Relaxed structures from a DFT study of the reaction PH3(g) → PH2* + H* (dissociative adsorption) at the two atoms of one dimer (bare Si and bare Si) on clean Si0.5Ge0.5(001)-2×1

They can include metastable forms and reference structures, such as a clean host or a free molecule. Learned potentials proposed many of the starting structures, and made any amorphous part.

A slab (Ge55H35PSi57), relaxed in r2SCAN+rVV10 with the first 64 atoms held:
148
Lattice="15.6879 0 0 0 15.6879 0 0 0 25" pbc="T T F"
H 1.961 0.828 6.032
H 5.883 0.79 6
H 9.805 0.828 6.032
H 13.727 0.79 6
H 1.961 3.094 6.032
H 5.883 3.132 6
H 9.805 3.094 6.032
H 13.727 3.132 6
H 1.961 4.75 6.032
H 5.883 4.75 6.032
H 9.805 4.712 6
H 13.727 4.712 6
H 1.961 7.016 6.032
H 5.883 7.016 6.032
H 9.805 7.054 6
H 13.727 7.054 6
H 1.961 8.634 6
H 5.883 8.634 6
H 9.805 8.634 6
H 13.727 8.672 6.032
H 13.727 10.938 6.032
H 1.961 10.976 6
H 5.883 10.976 6
H 9.805 10.976 6
H 1.961 12.594 6.032
H 5.883 12.594 6.032
H 9.805 12.556 6
H 13.727 12.594 6.032
H 1.961 14.86 6.032
H 5.883 14.86 6.032
H 9.805 14.898 6
H 13.727 14.86 6.032
Si 1.961 1.961 7
Ge 5.883 1.961 7
Si 9.805 1.961 7
Ge 13.727 1.961 7
Si 1.961 5.883 7
Si 5.883 5.883 7
Ge 9.805 5.883 7
Ge 13.727 5.883 7
Ge 1.961 9.805 7
Ge 5.883 9.805 7
Ge 9.805 9.805 7
Si 13.727 9.805 7
Si 1.961 13.727 7
Si 5.883 13.727 7
Ge 9.805 13.727 7
Si 13.727 13.727 7
Si 0 1.961 8.387
Ge 3.922 1.961 8.387
Si 7.844 1.961 8.387
Ge 11.766 1.961 8.387
Ge 0 5.883 8.387
Si 3.922 5.883 8.387
Ge 7.844 5.883 8.387
Ge 11.766 5.883 8.387
Ge 0 9.805 8.387
Si 3.922 9.805 8.387
Si 7.844 9.805 8.387
Si 11.766 9.805 8.387
Ge 0 13.727 8.387
Ge 3.922 13.727 8.387
Si 7.844 13.727 8.387
Si 11.766 13.727 8.387
Si 7.827 0 9.73
Si 3.979 3.946 9.731
Si 7.857 11.763 9.713
Si 11.798 11.767 9.716
Ge 3.907 -0.001 9.816
Si 15.625 0.029 9.759
Ge 7.836 3.896 9.781
Si 11.846 3.922 9.769
Ge 15.645 3.891 9.789
Ge 3.903 7.846 9.764
Si 15.652 7.843 9.767
Ge 7.812 7.871 9.791
Ge 11.769 7.873 9.789
Ge 3.963 11.736 9.777
Si 15.681 11.767 9.763
Ge 11.787 15.66 9.802
Si 1.953 11.742 11.034
Si 9.826 11.772 10.989
Si 1.879 0.03 11.065
Ge 2.024 3.887 11.057
Ge 9.877 3.884 11.081
Si 1.899 7.877 11.059
Si 9.786 7.895 11.097
Si 9.76 15.668 11.064
Si 13.737 0.001 11.238
Si 13.718 3.898 11.241
Ge 5.957 11.752 11.227
Ge 13.741 11.778 11.205
Ge 5.905 15.68 11.239
Ge 5.87 3.925 11.252
Ge 5.845 7.857 11.275
Ge 13.742 7.869 11.253
Si 9.785 13.701 12.329
Si 1.961 1.933 12.422
Si 9.796 1.907 12.409
Ge 1.949 5.904 12.418
Ge 9.821 5.913 12.435
Si 1.94 9.825 12.369
Si 9.799 9.859 12.351
Ge 1.939 13.719 12.381
Si 13.709 1.956 12.61
Si 13.748 13.748 12.631
Ge 5.837 1.954 12.722
Ge 5.869 5.888 12.741
Ge 13.752 5.856 12.699
Ge 5.886 9.815 12.748
Si 13.745 9.832 12.662
Ge 5.914 13.711 12.716
Ge 0.049 1.904 13.933
Ge 11.682 2.083 13.948
Si 0.101 9.744 13.89
Si 8.033 9.757 13.904
Si 3.745 9.898 13.922
Ge 11.664 9.916 13.916
Si 3.814 13.573 13.949
Ge 11.666 13.565 13.875
Si 8.035 13.794 13.897
Ge 7.956 1.818 13.992
Si 3.759 2.036 13.967
Si 0.103 6.01 13.997
Si 0.051 13.826 13.951
Ge 3.809 5.767 14.093
Ge 11.7 5.768 14.082
Ge 7.948 6.042 14.065
Si 0.959 3.96 14.72
Si 2.867 7.862 14.687
Si 10.769 7.858 14.691
Si 0.94 11.795 14.661
Ge 10.768 15.655 14.716
Ge 2.931 15.633 14.751
Ge 8.879 3.923 14.853
Si 8.737 11.777 14.911
Si 0.632 7.91 15.342
Si 8.554 7.973 15.406
Si 8.477 15.59 15.415
Si 11.191 3.88 15.521
Ge 3.24 11.74 15.489
Ge 0.533 15.67 15.539
Ge 3.235 3.832 15.595
Ge 11.166 11.761 15.583
H 6.156 11.791 16.739
P 7.564 11.773 16.87
H 7.767 10.659 17.706
H 7.792 12.854 17.742

A slab (Ge55H35PSi57), relaxed in r2SCAN+rVV10 with the first 64 atoms held:
148
Lattice="15.6879 0 0 0 15.6879 0 0 0 25" pbc="T T F"
H 1.961 0.828 6.032
H 5.883 0.79 6
H 9.805 0.828 6.032
H 13.727 0.79 6
H 1.961 3.094 6.032
H 5.883 3.132 6
H 9.805 3.094 6.032
H 13.727 3.132 6
H 1.961 4.75 6.032
H 5.883 4.75 6.032
H 9.805 4.712 6
H 13.727 4.712 6
H 1.961 7.016 6.032
H 5.883 7.016 6.032
H 9.805 7.054 6
H 13.727 7.054 6
H 1.961 8.634 6
H 5.883 8.634 6
H 9.805 8.634 6
H 13.727 8.672 6.032
H 13.727 10.938 6.032
H 1.961 10.976 6
H 5.883 10.976 6
H 9.805 10.976 6
H 1.961 12.594 6.032
H 5.883 12.594 6.032
H 9.805 12.556 6
H 13.727 12.594 6.032
H 1.961 14.86 6.032
H 5.883 14.86 6.032
H 9.805 14.898 6
H 13.727 14.86 6.032
Si 1.961 1.961 7
Ge 5.883 1.961 7
Si 9.805 1.961 7
Ge 13.727 1.961 7
Si 1.961 5.883 7
Si 5.883 5.883 7
Ge 9.805 5.883 7
Ge 13.727 5.883 7
Ge 1.961 9.805 7
Ge 5.883 9.805 7
Ge 9.805 9.805 7
Si 13.727 9.805 7
Si 1.961 13.727 7
Si 5.883 13.727 7
Ge 9.805 13.727 7
Si 13.727 13.727 7
Si 0 1.961 8.387
Ge 3.922 1.961 8.387
Si 7.844 1.961 8.387
Ge 11.766 1.961 8.387
Ge 0 5.883 8.387
Si 3.922 5.883 8.387
Ge 7.844 5.883 8.387
Ge 11.766 5.883 8.387
Ge 0 9.805 8.387
Si 3.922 9.805 8.387
Si 7.844 9.805 8.387
Si 11.766 9.805 8.387
Ge 0 13.727 8.387
Ge 3.922 13.727 8.387
Si 7.844 13.727 8.387
Si 11.766 13.727 8.387
Si 7.827 0 9.731
Si 3.979 3.946 9.731
Si 7.857 11.763 9.713
Si 11.798 11.767 9.715
Ge 3.908 -0.001 9.817
Si 15.625 0.029 9.759
Ge 7.836 3.896 9.781
Si 11.845 3.922 9.769
Ge 15.646 3.891 9.789
Ge 3.903 7.846 9.764
Si 15.652 7.843 9.767
Ge 7.812 7.871 9.791
Ge 11.769 7.873 9.789
Ge 3.963 11.737 9.777
Si 15.681 11.767 9.762
Ge 11.786 15.66 9.802
Si 1.954 11.741 11.034
Si 9.826 11.773 10.989
Si 1.879 0.028 11.065
Ge 2.025 3.885 11.057
Ge 9.877 3.885 11.081
Si 1.899 7.875 11.058
Si 9.786 7.896 11.097
Si 9.759 15.669 11.065
Si 13.736 0.001 11.237
Si 13.718 3.899 11.24
Ge 5.957 11.753 11.228
Ge 13.74 11.778 11.204
Ge 5.905 15.681 11.24
Ge 5.871 3.924 11.253
Ge 5.846 7.857 11.275
Ge 13.742 7.87 11.253
Si 9.786 13.702 12.33
Si 1.961 1.931 12.421
Si 9.796 1.908 12.41
Ge 1.949 5.901 12.419
Ge 9.821 5.914 12.435
Si 1.941 9.823 12.367
Si 9.797 9.86 12.351
Ge 1.94 13.717 12.382
Si 13.709 1.957 12.608
Si 13.748 13.748 12.629
Ge 5.838 1.954 12.724
Ge 5.871 5.888 12.742
Ge 13.751 5.857 12.699
Ge 5.887 9.815 12.748
Si 13.745 9.832 12.662
Ge 5.914 13.712 12.718
Ge 0.049 1.907 13.93
Ge 11.684 2.085 13.947
Si 0.102 9.747 13.887
Si 8.033 9.757 13.906
Si 3.745 9.896 13.921
Ge 11.663 9.916 13.914
Ge 11.667 13.565 13.873
Si 8.037 13.796 13.898
Ge 7.957 1.819 13.995
Si 3.758 2.033 13.968
Si 0.102 6.012 13.998
Si 3.813 13.574 13.95
Si 0.049 13.828 13.95
Ge 3.811 5.766 14.094
Ge 11.699 5.77 14.082
Ge 7.949 6.043 14.065
Si 0.956 3.962 14.721
Si 2.867 7.86 14.687
Si 10.768 7.859 14.691
Si 0.941 11.798 14.66
Ge 10.777 15.656 14.718
Ge 2.925 15.632 14.753
Ge 8.882 3.924 14.854
Si 8.738 11.779 14.912
Si 0.631 7.913 15.34
Si 8.554 7.974 15.409
Si 8.483 15.591 15.416
Si 11.194 3.882 15.522
Ge 3.239 11.738 15.488
Ge 0.525 15.674 15.538
Ge 3.234 3.831 15.595
Ge 11.167 11.761 15.581
H 6.17 11.845 16.763
P 7.577 11.788 16.88
H 7.756 10.663 17.706
H 7.842 12.853 17.761

A slab (Ge55H35PSi57), relaxed in r2SCAN+rVV10 with the first 64 atoms held:
148
Lattice="15.6879 0 0 0 15.6879 0 0 0 25" pbc="T T F"
H 1.961 0.828 6.032
H 5.883 0.79 6
H 9.805 0.828 6.032
H 13.727 0.79 6
H 1.961 3.094 6.032
H 5.883 3.132 6
H 9.805 3.094 6.032
H 13.727 3.132 6
H 1.961 4.75 6.032
H 5.883 4.75 6.032
H 9.805 4.712 6
H 13.727 4.712 6
H 1.961 7.016 6.032
H 5.883 7.016 6.032
H 9.805 7.054 6
H 13.727 7.054 6
H 1.961 8.634 6
H 5.883 8.634 6
H 9.805 8.634 6
H 13.727 8.672 6.032
H 13.727 10.938 6.032
H 1.961 10.976 6
H 5.883 10.976 6
H 9.805 10.976 6
H 1.961 12.594 6.032
H 5.883 12.594 6.032
H 9.805 12.556 6
H 13.727 12.594 6.032
H 1.961 14.86 6.032
H 5.883 14.86 6.032
H 9.805 14.898 6
H 13.727 14.86 6.032
Si 1.961 1.961 7
Ge 5.883 1.961 7
Si 9.805 1.961 7
Ge 13.727 1.961 7
Si 1.961 5.883 7
Si 5.883 5.883 7
Ge 9.805 5.883 7
Ge 13.727 5.883 7
Ge 1.961 9.805 7
Ge 5.883 9.805 7
Ge 9.805 9.805 7
Si 13.727 9.805 7
Si 1.961 13.727 7
Si 5.883 13.727 7
Ge 9.805 13.727 7
Si 13.727 13.727 7
Si 0 1.961 8.387
Ge 3.922 1.961 8.387
Si 7.844 1.961 8.387
Ge 11.766 1.961 8.387
Ge 0 5.883 8.387
Si 3.922 5.883 8.387
Ge 7.844 5.883 8.387
Ge 11.766 5.883 8.387
Ge 0 9.805 8.387
Si 3.922 9.805 8.387
Si 7.844 9.805 8.387
Si 11.766 9.805 8.387
Ge 0 13.727 8.387
Ge 3.922 13.727 8.387
Si 7.844 13.727 8.387
Si 11.766 13.727 8.387
Si 7.826 0 9.731
Si 3.976 3.946 9.728
Si 7.859 11.763 9.716
Si 11.797 11.767 9.718
Si 15.625 0.03 9.758
Ge 7.835 3.896 9.778
Si 11.848 3.922 9.765
Ge 15.644 3.891 9.788
Ge 3.902 7.846 9.763
Si 15.653 7.843 9.767
Ge 7.813 7.872 9.792
Ge 11.77 7.88 9.791
Ge 3.964 11.736 9.778
Si 15.683 11.767 9.762
Ge 3.906 15.686 9.816
Ge 11.784 15.654 9.805
Si 1.955 11.741 11.036
Si 9.826 11.774 10.999
Si 1.878 0.028 11.065
Ge 2.023 3.886 11.056
Ge 9.879 3.89 11.071
Si 1.899 7.875 11.059
Si 9.787 7.903 11.101
Si 9.756 15.666 11.069
Si 13.737 0.005 11.237
Ge 5.866 3.923 11.245
Si 13.718 3.898 11.239
Ge 5.96 11.752 11.231
Ge 13.743 11.778 11.204
Ge 5.903 15.677 11.239
Ge 5.845 7.858 11.273
Ge 13.743 7.864 11.253
Si 1.958 1.932 12.42
Si 9.797 1.91 12.395
Ge 1.945 5.901 12.419
Ge 9.817 5.921 12.417
Si 1.944 9.822 12.368
Si 9.807 9.868 12.375
Ge 1.942 13.719 12.384
Si 9.789 13.695 12.351
Si 13.699 1.958 12.61
Si 13.761 13.75 12.624
Ge 5.834 1.953 12.715
Ge 5.868 5.886 12.731
Ge 13.74 5.852 12.701
Si 13.758 9.829 12.657
Ge 5.91 13.71 12.721
Ge 5.883 9.815 12.751
Ge 7.974 1.819 13.942
Ge 0.045 1.904 13.93
Ge 11.671 2.111 13.945
Si 0.107 9.744 13.887
Si 3.743 9.9 13.928
Ge 11.688 9.904 13.923
Ge 11.687 13.584 13.879
Si 8.008 13.8 13.947
Si 3.758 2.028 13.962
Si 0.098 6.011 13.999
Ge 7.972 6.026 14.001
Si 8.006 9.74 13.956
Si 3.812 13.567 13.958
Si 0.053 13.827 13.952
Ge 11.681 5.743 14.074
Ge 3.811 5.77 14.088
Si 0.949 3.96 14.727
Si 10.78 7.843 14.683
Si 2.866 7.863 14.687
Si 0.948 11.796 14.652
Si 8.885 11.771 14.695
Ge 10.779 15.674 14.712
Ge 2.927 15.627 14.753
Ge 8.776 3.91 15.005
Si 0.63 7.911 15.344
Si 8.566 7.927 15.404
Si 8.487 15.624 15.418
Ge 3.238 11.736 15.503
Ge 0.528 15.672 15.539
Ge 3.234 3.83 15.582
Si 11.197 3.88 15.579
Ge 11.182 11.765 15.552
H 6.243 3.843 17.042
P 7.653 3.848 17.113
H 7.898 2.738 17.942
H 7.884 4.919 17.997

A slab (Ge55H35PSi57), relaxed in r2SCAN+rVV10 with the first 64 atoms held:
148
Lattice="15.6879 0 0 0 15.6879 0 0 0 25" pbc="T T F"
H 1.961 0.828 6.032
H 5.883 0.79 6
H 9.805 0.828 6.032
H 13.727 0.79 6
H 1.961 3.094 6.032
H 5.883 3.132 6
H 9.805 3.094 6.032
H 13.727 3.132 6
H 1.961 4.75 6.032
H 5.883 4.75 6.032
H 9.805 4.712 6
H 13.727 4.712 6
H 1.961 7.016 6.032
H 5.883 7.016 6.032
H 9.805 7.054 6
H 13.727 7.054 6
H 1.961 8.634 6
H 5.883 8.634 6
H 9.805 8.634 6
H 13.727 8.672 6.032
H 13.727 10.938 6.032
H 1.961 10.976 6
H 5.883 10.976 6
H 9.805 10.976 6
H 1.961 12.594 6.032
H 5.883 12.594 6.032
H 9.805 12.556 6
H 13.727 12.594 6.032
H 1.961 14.86 6.032
H 5.883 14.86 6.032
H 9.805 14.898 6
H 13.727 14.86 6.032
Si 1.961 1.961 7
Ge 5.883 1.961 7
Si 9.805 1.961 7
Ge 13.727 1.961 7
Si 1.961 5.883 7
Si 5.883 5.883 7
Ge 9.805 5.883 7
Ge 13.727 5.883 7
Ge 1.961 9.805 7
Ge 5.883 9.805 7
Ge 9.805 9.805 7
Si 13.727 9.805 7
Si 1.961 13.727 7
Si 5.883 13.727 7
Ge 9.805 13.727 7
Si 13.727 13.727 7
Si 0 1.961 8.387
Ge 3.922 1.961 8.387
Si 7.844 1.961 8.387
Ge 11.766 1.961 8.387
Ge 0 5.883 8.387
Si 3.922 5.883 8.387
Ge 7.844 5.883 8.387
Ge 11.766 5.883 8.387
Ge 0 9.805 8.387
Si 3.922 9.805 8.387
Si 7.844 9.805 8.387
Si 11.766 9.805 8.387
Ge 0 13.727 8.387
Ge 3.922 13.727 8.387
Si 7.844 13.727 8.387
Si 11.766 13.727 8.387
Si 7.821 0 9.73
Si 3.975 3.945 9.729
Si 7.861 11.762 9.719
Si 11.797 11.766 9.72
Ge 3.908 -0.001 9.819
Si 15.627 0.03 9.756
Ge 7.832 3.894 9.779
Si 11.84 3.923 9.773
Ge 15.644 3.892 9.789
Ge 3.902 7.846 9.763
Si 15.656 7.844 9.766
Ge 7.812 7.872 9.783
Ge 11.778 7.877 9.785
Ge 3.96 11.738 9.776
Si 15.682 11.767 9.762
Ge 11.78 15.655 9.808
Si 1.953 11.74 11.037
Si 9.828 11.76 11.006
Si 1.879 0.027 11.066
Ge 2.023 3.886 11.058
Ge 9.866 3.884 11.085
Si 1.9 7.874 11.06
Si 9.788 7.888 11.078
Si 9.745 15.659 11.071
Si 13.74 0.006 11.234
Ge 5.867 3.921 11.247
Si 13.718 3.906 11.24
Ge 5.956 11.762 11.224
Ge 13.743 11.776 11.206
Ge 5.905 15.681 11.247
Ge 5.85 7.858 11.267
Ge 13.75 7.87 11.252
Si 1.964 1.932 12.422
Si 9.795 1.902 12.414
Ge 1.957 5.901 12.422
Ge 9.862 5.916 12.409
Si 1.946 9.82 12.369
Si 9.841 9.838 12.356
Ge 1.942 13.717 12.384
Si 9.792 13.687 12.356
Si 13.719 1.961 12.603
Si 13.77 13.754 12.621
Ge 5.84 1.957 12.73
Ge 5.87 5.889 12.726
Ge 13.752 5.86 12.701
Ge 5.87 9.822 12.733
Si 13.753 9.833 12.663
Ge 5.912 13.712 12.728
Ge 0.055 1.91 13.932
Ge 11.696 2.096 13.942
Si 0.108 9.746 13.885
Si 8.013 9.817 13.895
Si 3.743 9.903 13.932
Ge 11.675 9.867 13.913
Ge 11.697 13.602 13.873
Ge 7.962 1.811 14.004
Si 3.759 2.036 13.972
Ge 11.677 5.844 14.037
Si 0.105 6.018 13.995
Ge 7.972 5.977 14.007
Si 3.809 13.57 13.959
Si 0.056 13.83 13.955
Si 8.012 13.815 13.96
Ge 3.818 5.77 14.096
Si 0.958 3.969 14.72
Si 2.871 7.864 14.692
Si 0.95 11.797 14.653
Si 8.941 11.81 14.687
Ge 10.786 15.678 14.738
Ge 8.94 3.896 14.84
Ge 2.927 15.634 14.755
Si 11.099 7.891 15.15
Si 8.699 7.951 15.184
Si 0.634 7.915 15.342
Si 11.238 3.929 15.476
Ge 3.24 11.741 15.507
Ge 11.224 11.76 15.522
Si 8.493 15.613 15.458
Ge 0.529 15.677 15.543
Ge 3.237 3.836 15.599
H 11.581 7.961 16.562
H 6.616 8.314 16.977
P 7.921 7.859 17.313
H 8.377 9.162 17.655

A slab (Ge55H35PSi57), relaxed in r2SCAN+rVV10 with the first 64 atoms held:
148
Lattice="15.6879 0 0 0 15.6879 0 0 0 25" pbc="T T F"
H 1.961 0.828 6.032
H 5.883 0.79 6
H 9.805 0.828 6.032
H 13.727 0.79 6
H 1.961 3.094 6.032
H 5.883 3.132 6
H 9.805 3.094 6.032
H 13.727 3.132 6
H 1.961 4.75 6.032
H 5.883 4.75 6.032
H 9.805 4.712 6
H 13.727 4.712 6
H 1.961 7.016 6.032
H 5.883 7.016 6.032
H 9.805 7.054 6
H 13.727 7.054 6
H 1.961 8.634 6
H 5.883 8.634 6
H 9.805 8.634 6
H 13.727 8.672 6.032
H 13.727 10.938 6.032
H 1.961 10.976 6
H 5.883 10.976 6
H 9.805 10.976 6
H 1.961 12.594 6.032
H 5.883 12.594 6.032
H 9.805 12.556 6
H 13.727 12.594 6.032
H 1.961 14.86 6.032
H 5.883 14.86 6.032
H 9.805 14.898 6
H 13.727 14.86 6.032
Si 1.961 1.961 7
Ge 5.883 1.961 7
Si 9.805 1.961 7
Ge 13.727 1.961 7
Si 1.961 5.883 7
Si 5.883 5.883 7
Ge 9.805 5.883 7
Ge 13.727 5.883 7
Ge 1.961 9.805 7
Ge 5.883 9.805 7
Ge 9.805 9.805 7
Si 13.727 9.805 7
Si 1.961 13.727 7
Si 5.883 13.727 7
Ge 9.805 13.727 7
Si 13.727 13.727 7
Si 0 1.961 8.387
Ge 3.922 1.961 8.387
Si 7.844 1.961 8.387
Ge 11.766 1.961 8.387
Ge 0 5.883 8.387
Si 3.922 5.883 8.387
Ge 7.844 5.883 8.387
Ge 11.766 5.883 8.387
Ge 0 9.805 8.387
Si 3.922 9.805 8.387
Si 7.844 9.805 8.387
Si 11.766 9.805 8.387
Ge 0 13.727 8.387
Ge 3.922 13.727 8.387
Si 7.844 13.727 8.387
Si 11.766 13.727 8.387
Si 7.822 0 9.73
Si 3.974 3.945 9.729
Si 7.862 11.763 9.718
Si 11.797 11.766 9.72
Ge 3.908 -0.001 9.818
Si 15.627 0.03 9.756
Ge 7.833 3.894 9.779
Si 11.84 3.923 9.773
Ge 15.642 3.892 9.789
Ge 3.901 7.846 9.763
Si 15.655 7.844 9.766
Ge 7.813 7.872 9.782
Ge 11.779 7.876 9.785
Ge 3.96 11.738 9.775
Si 15.682 11.767 9.763
Ge 11.78 15.655 9.808
Si 1.954 11.744 11.037
Si 9.828 11.76 11.006
Si 1.879 0.03 11.065
Ge 2.021 3.886 11.058
Ge 9.865 3.883 11.086
Si 1.9 7.877 11.06
Si 9.788 7.886 11.078
Si 9.746 15.658 11.072
Si 13.74 0.005 11.235
Ge 5.867 3.918 11.245
Si 13.716 3.906 11.243
Ge 5.956 11.763 11.222
Ge 13.744 11.776 11.207
Ge 5.906 15.68 11.246
Ge 5.85 7.857 11.265
Ge 13.751 7.869 11.255
Si 1.963 1.933 12.423
Si 9.795 1.901 12.415
Ge 1.954 5.903 12.419
Ge 9.856 5.915 12.411
Si 1.948 9.826 12.37
Si 9.845 9.837 12.353
Ge 1.946 13.722 12.384
Si 9.793 13.687 12.358
Si 13.717 1.959 12.606
Si 13.77 13.753 12.622
Ge 5.84 1.955 12.728
Ge 5.869 5.886 12.722
Ge 13.748 5.86 12.705
Ge 5.873 9.822 12.728
Si 13.754 9.833 12.666
Ge 5.915 13.711 12.727
Ge 0.053 1.902 13.935
Ge 11.693 2.093 13.945
Si 0.108 9.747 13.888
Si 8.014 9.816 13.887
Si 3.747 9.907 13.93
Ge 11.675 9.868 13.914
Ge 11.698 13.599 13.876
Ge 7.96 1.804 14.003
Si 3.759 2.035 13.97
Ge 11.67 5.845 14.04
Si 0.106 6.007 13.994
Ge 7.965 5.972 14.01
Si 3.813 13.572 13.959
Si 0.06 13.827 13.953
Si 8.013 13.809 13.961
Ge 3.818 5.767 14.091
Si 0.962 3.96 14.719
Si 2.883 7.864 14.687
Si 0.954 11.795 14.653
Si 8.942 11.804 14.694
Ge 10.784 15.674 14.741
Ge 8.935 3.89 14.835
Ge 2.93 15.633 14.758
Si 11.086 7.895 15.149
Si 8.688 7.951 15.181
Si 0.646 7.909 15.329
Si 11.229 3.928 15.478
Ge 3.245 11.741 15.507
Ge 11.226 11.757 15.528
Si 8.488 15.606 15.46
Ge 0.53 15.671 15.545
Ge 3.241 3.834 15.595
H 11.567 7.964 16.562
H 6.556 7.971 16.951
P 7.91 8.247 17.289
H 8.169 6.914 17.711

A slab (Ge55H35PSi57), relaxed in r2SCAN+rVV10 with the first 64 atoms held:
148
Lattice="15.6879 0 0 0 15.6879 0 0 0 25" pbc="T T F"
H 1.961 0.828 6.032
H 5.883 0.79 6
H 9.805 0.828 6.032
H 13.727 0.79 6
H 1.961 3.094 6.032
H 5.883 3.132 6
H 9.805 3.094 6.032
H 13.727 3.132 6
H 1.961 4.75 6.032
H 5.883 4.75 6.032
H 9.805 4.712 6
H 13.727 4.712 6
H 1.961 7.016 6.032
H 5.883 7.016 6.032
H 9.805 7.054 6
H 13.727 7.054 6
H 1.961 8.634 6
H 5.883 8.634 6
H 9.805 8.634 6
H 13.727 8.672 6.032
H 13.727 10.938 6.032
H 1.961 10.976 6
H 5.883 10.976 6
H 9.805 10.976 6
H 1.961 12.594 6.032
H 5.883 12.594 6.032
H 9.805 12.556 6
H 13.727 12.594 6.032
H 1.961 14.86 6.032
H 5.883 14.86 6.032
H 9.805 14.898 6
H 13.727 14.86 6.032
Si 1.961 1.961 7
Ge 5.883 1.961 7
Si 9.805 1.961 7
Ge 13.727 1.961 7
Si 1.961 5.883 7
Si 5.883 5.883 7
Ge 9.805 5.883 7
Ge 13.727 5.883 7
Ge 1.961 9.805 7
Ge 5.883 9.805 7
Ge 9.805 9.805 7
Si 13.727 9.805 7
Si 1.961 13.727 7
Si 5.883 13.727 7
Ge 9.805 13.727 7
Si 13.727 13.727 7
Si 0 1.961 8.387
Ge 3.922 1.961 8.387
Si 7.844 1.961 8.387
Ge 11.766 1.961 8.387
Ge 0 5.883 8.387
Si 3.922 5.883 8.387
Ge 7.844 5.883 8.387
Ge 11.766 5.883 8.387
Ge 0 9.805 8.387
Si 3.922 9.805 8.387
Si 7.844 9.805 8.387
Si 11.766 9.805 8.387
Ge 0 13.727 8.387
Ge 3.922 13.727 8.387
Si 7.844 13.727 8.387
Si 11.766 13.727 8.387
Si 7.822 0 9.73
Si 3.975 3.945 9.729
Si 7.862 11.762 9.718
Si 11.797 11.766 9.72
Ge 3.908 -0.001 9.818
Si 15.627 0.03 9.757
Ge 7.833 3.893 9.778
Si 11.841 3.922 9.773
Ge 15.643 3.892 9.789
Ge 3.901 7.846 9.763
Si 15.655 7.844 9.767
Ge 7.813 7.872 9.782
Ge 11.779 7.877 9.786
Ge 3.959 11.738 9.775
Si 15.681 11.767 9.763
Ge 11.78 15.655 9.808
Si 1.953 11.744 11.037
Si 9.828 11.759 11.007
Si 1.879 0.03 11.065
Ge 2.022 3.886 11.058
Ge 9.866 3.882 11.084
Si 1.901 7.877 11.061
Si 9.788 7.887 11.078
Si 9.746 15.659 11.072
Si 13.74 0.005 11.235
Ge 5.868 3.918 11.245
Si 13.717 3.905 11.243
Ge 5.956 11.763 11.221
Ge 13.743 11.775 11.208
Ge 5.905 15.681 11.245
Ge 5.851 7.858 11.264
Ge 13.751 7.868 11.255
Si 1.963 1.933 12.423
Si 9.795 1.902 12.416
Ge 1.956 5.903 12.42
Ge 9.862 5.914 12.406
Si 1.947 9.825 12.369
Si 9.84 9.837 12.356
Ge 1.945 13.722 12.383
Si 9.793 13.688 12.356
Si 13.717 1.959 12.606
Si 13.77 13.752 12.623
Ge 5.841 1.956 12.729
Ge 5.871 5.887 12.72
Ge 13.75 5.859 12.705
Ge 5.871 9.823 12.727
Si 13.751 9.832 12.668
Ge 5.913 13.712 12.725
Ge 0.053 1.902 13.935
Ge 11.693 2.095 13.946
Si 0.108 9.747 13.888
Si 8.009 9.814 13.892
Si 3.747 9.907 13.929
Ge 11.671 9.863 13.916
Ge 11.696 13.601 13.876
Ge 7.96 1.807 14.006
Si 3.76 2.035 13.97
Ge 11.672 5.841 14.04
Si 0.108 6.006 13.994
Ge 7.972 5.971 14.001
Si 3.813 13.572 13.959
Si 0.06 13.827 13.953
Si 8.012 13.812 13.957
Ge 3.821 5.767 14.091
Si 0.964 3.959 14.72
Si 2.885 7.864 14.687
Si 0.955 11.794 14.653
Si 8.939 11.806 14.685
Ge 10.783 15.676 14.741
Ge 8.938 3.893 14.842
Ge 2.93 15.633 14.757
Si 8.685 7.946 15.181
Si 11.083 7.889 15.151
Si 0.649 7.909 15.328
Si 11.235 3.927 15.483
Ge 3.246 11.741 15.507
Ge 11.218 11.757 15.524
Si 8.487 15.607 15.46
Ge 0.53 15.67 15.545
Ge 3.243 3.834 15.595
H 11.565 7.96 16.563
H 6.545 8.155 16.92
P 7.879 7.831 17.297
H 8.204 9.176 17.626
